Relaxed crystal structures

Sc4GeTe4 (Ibam), relaxed in r2SCAN+rVV10:
{"group": "Ibam", "cell": {"a": 9.133, "b": 18.333, "c": 5.581}, "sites": [["Sc", "8j", 0.1055, 0.1338, 0], ["Sc", "8j", 0.2324, 0.4455, 0], ["Ge", "4a", 0, 0, 0.25], ["Te", "8j", 0.1069, 0.5869, 0], ["Te", "8j", 0.1694, 0.7993, 0]]}

ScInTe3 (R3m), relaxed in optB86b-vdW:
{"group": "R3m", "cell": {"a": 4.285, "c": 30.933}, "sites": [["Te", "3a", 0, 0, 0], ["Sc", "3a", 0, 0, 0.7152], ["Te", "3a", 0, 0, 0.4353], ["In", "3a", 0, 0, 0.5248], ["Te", "3a", 0, 0, 0.2361]]}
